Relaxed structures: Fm-3m TaN(100) on Pm-3m CuAu3(100)

8 cells of TaN(100) on 5 of CuAu3(100), with [010] along [012]; the film is strained by +1.9% and +1.9% in the plane and −0.5% along its normal. The learned potential PET-MAD placed the film on the substrate, for up to three pairs of terminations. DFT then relaxed up to 6 Å on each side of the interface, with the rest of the substrate held and the rest of the film rigid, and the same atoms of each slab alone.

The strained slab of Fm-3m TaN(100) alone (48 N and 48 Ta atoms), relaxed in r2SCAN+rVV10:
96
Lattice="3.9988 7.9975 0 -7.9975 3.9988 0 0 0 25.6" pbc="T T F"
N -1.946 1.438 7.122
N 1.076 2.472 7.146
N -3.946 7.436 7.124
N -0.924 8.469 7.145
N -5.954 3.439 7.185
N -2.926 4.468 7.177
N 0.044 5.439 7.184
N 3.072 6.468 7.176
Ta 0.065 0.504 7.522
Ta -3.907 2.474 7.524
Ta -0.934 3.403 7.518
Ta 2.09 4.475 7.524
Ta -4.934 5.429 7.523
Ta -1.933 6.503 7.522
Ta 1.064 7.43 7.523
Ta -2.932 9.401 7.518
Ta -1.962 1.52 9.441
Ta 0.898 2.39 9.441
Ta -3.962 7.519 9.441
Ta -1.101 8.389 9.44
Ta -5.944 3.524 9.469
Ta -3.114 4.387 9.455
Ta 0.054 5.523 9.469
Ta 2.885 6.386 9.455
N -0.037 0.35 9.607
N -4.04 2.347 9.612
N -1.014 3.561 9.607
N 1.957 4.346 9.612
N -5.014 5.566 9.615
N -2.037 6.349 9.607
N 0.984 7.564 9.615
N -3.013 9.56 9.607
N -1.861 1.494 11.614
N 1.049 2.444 11.631
N -5.86 3.492 11.636
N -2.956 4.442 11.645
N 0.139 5.492 11.636
N 3.043 6.441 11.645
N -3.86 7.492 11.614
N -0.951 8.442 11.631
Ta 0.116 0.42 11.819
Ta -3.879 2.405 11.824
Ta -0.896 3.527 11.831
Ta 2.119 4.405 11.823
Ta -4.897 5.538 11.832
Ta -1.884 6.418 11.819
Ta 1.102 7.537 11.832
Ta -2.895 9.525 11.831
Ta -2.297 1.378 13.814
Ta 0.702 2.377 13.814
Ta -6.296 3.377 13.814
Ta -3.297 4.377 13.814
Ta -0.298 5.376 13.814
Ta 2.701 6.376 13.814
Ta -4.296 7.376 13.814
Ta -1.297 8.376 13.814
N -0.313 0.376 13.963
N -4.311 2.375 13.963
N -1.312 3.375 13.963
N 1.687 4.375 13.963
N -5.311 5.374 13.963
N -2.312 6.374 13.963
N 0.687 7.374 13.963
N -3.312 9.373 13.963
N -2.169 1.421 15.987
N 0.83 2.421 15.987
N -6.168 3.421 15.987
N -3.169 4.42 15.987
N -0.17 5.42 15.987
N 2.829 6.42 15.987
N -4.169 7.419 15.987
N -1.169 8.419 15.987
Ta -0.169 0.416 16.204
Ta -4.168 2.415 16.204
Ta -1.169 3.415 16.204
Ta 1.83 4.415 16.204
Ta -5.168 5.415 16.204
Ta -2.168 6.414 16.204
Ta 0.831 7.414 16.204
Ta -3.168 9.413 16.204
Ta -2.281 1.366 18.121
Ta 0.718 2.365 18.121
Ta -6.28 3.365 18.121
Ta -3.281 4.365 18.121
Ta -0.282 5.365 18.121
Ta 2.717 6.364 18.121
Ta -4.281 7.364 18.121
Ta -1.282 8.364 18.121
N -0.28 0.37 18.463
N -4.278 2.369 18.463
N -1.279 3.369 18.463
N 1.72 4.368 18.463
N -5.278 5.368 18.463
N -2.279 6.368 18.463
N 0.72 7.367 18.463
N -3.279 9.367 18.463

The interface (45 Au, 15 Cu, 48 N and 48 Ta atoms), relaxed in r2SCAN+rVV10:
156
Lattice="3.9988 7.9975 0 -7.9975 3.9988 0 0 0 38.4" pbc="T T F"
Au -1.997 1.996 7.325
Au -5.996 5.995 7.325
Au -1.997 5.995 7.325
Au 2.002 5.995 7.325
Au -1.997 9.993 7.325
Cu 0.001 0.002 7.555
Cu -3.998 4 7.555
Cu 0.001 4 7.555
Cu -3.998 7.999 7.555
Cu 0.001 7.999 7.555
Au -4 2 9.383
Au -0.002 2 9.383
Au -5.999 4 9.385
Au -2 4 9.385
Au 1.999 4 9.385
Au -4 5.999 9.383
Au -0.002 5.999 9.383
Au -2 7.998 9.385
Au 1.999 7.998 9.385
Au -4 9.997 9.383
Cu -0.005 0.002 11.384
Au -1.999 2 11.403
Cu -4.003 4.001 11.384
Cu -0.005 4.001 11.384
Au -5.998 5.999 11.403
Au -1.999 5.999 11.403
Au 2 5.999 11.403
Cu -4.003 7.999 11.384
Cu -0.005 7.999 11.384
Au -1.999 9.997 11.403
Au -3.997 2.007 13.406
Au 0.012 1.993 13.429
Au -6.011 3.988 13.433
Au -1.991 4.001 13.422
Au 1.996 4.007 13.41
Au -4.001 5.993 13.402
Au -0.004 6.002 13.427
Au -2.004 7.99 13.404
Au 2.005 8.014 13.415
Au -4.007 10.006 13.419
Au -1.989 2.004 15.442
Cu -3.987 3.989 15.418
Cu -0.001 4.019 15.43
Au -5.962 6.029 15.427
Au 2 6.038 15.424
Cu -4.004 7.99 15.416
Cu -0.002 8.014 15.402
Au -1.998 9.934 15.421
Au -2.05 5.997 15.458
Cu 3.982 8.003 15.463
Au -3.977 2.006 17.418
Au -6.041 3.975 17.361
Au 1.993 4.023 17.415
Au 0.004 6.147 17.408
Au 0.02 1.981 17.486
Au -1.883 3.998 17.504
Au -2.11 8.023 17.512
Au -4.021 10.002 17.482
Au -4.038 5.884 17.551
Au 2.043 8.006 17.581
Ta -2.006 6.099 19.565
N -5.989 3.111 19.929
N -0.058 5.138 20.03
Ta 0.084 0.207 20.088
Ta -4.021 2.144 20.146
Ta -0.781 3.187 20.097
Ta -4.91 4.921 20.104
N -6.81 6.074 20.11
Ta 1.025 6.91 20.133
Ta -2.747 9.167 20.114
N -1.886 1.152 20.25
N -2.896 4.135 20.223
Ta 1.95 4.145 20.156
N -0.882 8.022 20.21
N -4.916 10.079 20.204
N -3.815 7.079 20.278
Ta -5.81 3.004 22.169
N -7.819 3.91 22.218
Ta 0.207 5.091 22.2
N -1.793 6.079 22.174
Ta -1.694 1.11 22.315
Ta 0.975 2.03 22.27
N -3.729 2.071 22.295
N -0.948 3.184 22.285
N -4.96 5.097 22.254
Ta 2.958 6.026 22.339
Ta -3.774 6.973 22.329
N 1.086 7.22 22.279
N -5.802 7.928 22.295
Ta -0.942 8.151 22.333
N -3.005 9.065 22.268
Ta -2.915 4.198 22.356
Ta 0.096 0.267 24.427
N -5.901 3.286 24.35
Ta 2.087 4.282 24.438
N -0.056 5.025 24.376
Ta -2.067 5.993 24.434
N -6.635 6.146 24.399
N -3.925 7.295 24.449
N -0.811 7.833 24.448
N 1.936 9.016 24.438
Ta -0.078 9.981 24.439
N -4.64 10.159 24.443
Ta -0.762 2.902 24.51
N -2.787 3.837 24.458
Ta -4.681 5.13 24.477
Ta 1.219 6.89 24.471
Ta -2.661 9.165 24.474
Ta -1.934 1.059 26.529
Ta -5.932 3.058 26.529
Ta -2.933 4.058 26.529
Ta 0.066 5.058 26.529
Ta -6.932 6.057 26.529
Ta -3.933 7.057 26.529
Ta -0.934 8.057 26.529
Ta -4.933 10.056 26.529
N -3.948 2.056 26.679
N -0.949 3.056 26.679
N -7.947 4.056 26.679
N -4.947 5.055 26.679
N -1.948 6.055 26.679
N 1.051 7.055 26.679
N -5.947 8.054 26.679
N -2.948 9.054 26.679
N -1.806 1.102 28.703
N -5.804 3.102 28.703
N -2.805 4.101 28.703
N 0.194 5.101 28.703
N -6.804 6.101 28.703
N -3.805 7.1 28.703
N -0.806 8.1 28.703
N -4.805 10.099 28.703
Ta -3.804 2.096 28.919
Ta -0.805 3.096 28.919
Ta -7.803 4.096 28.919
Ta -4.804 5.096 28.919
Ta -1.805 6.095 28.919
Ta 1.194 7.095 28.919
Ta -5.804 8.095 28.919
Ta -2.805 9.094 28.919
Ta -1.918 1.047 30.837
Ta -5.917 3.046 30.837
Ta -2.918 4.046 30.837
Ta 0.081 5.046 30.837
Ta -6.916 6.045 30.837
Ta -3.917 7.045 30.837
Ta -0.918 8.045 30.837
Ta -4.917 10.044 30.837
N -3.915 2.05 31.179
N -0.916 3.05 31.179
N -7.914 4.049 31.179
N -4.915 5.049 31.179
N -1.916 6.049 31.179
N 1.084 7.048 31.179
N -5.914 8.048 31.179
N -2.915 9.048 31.179
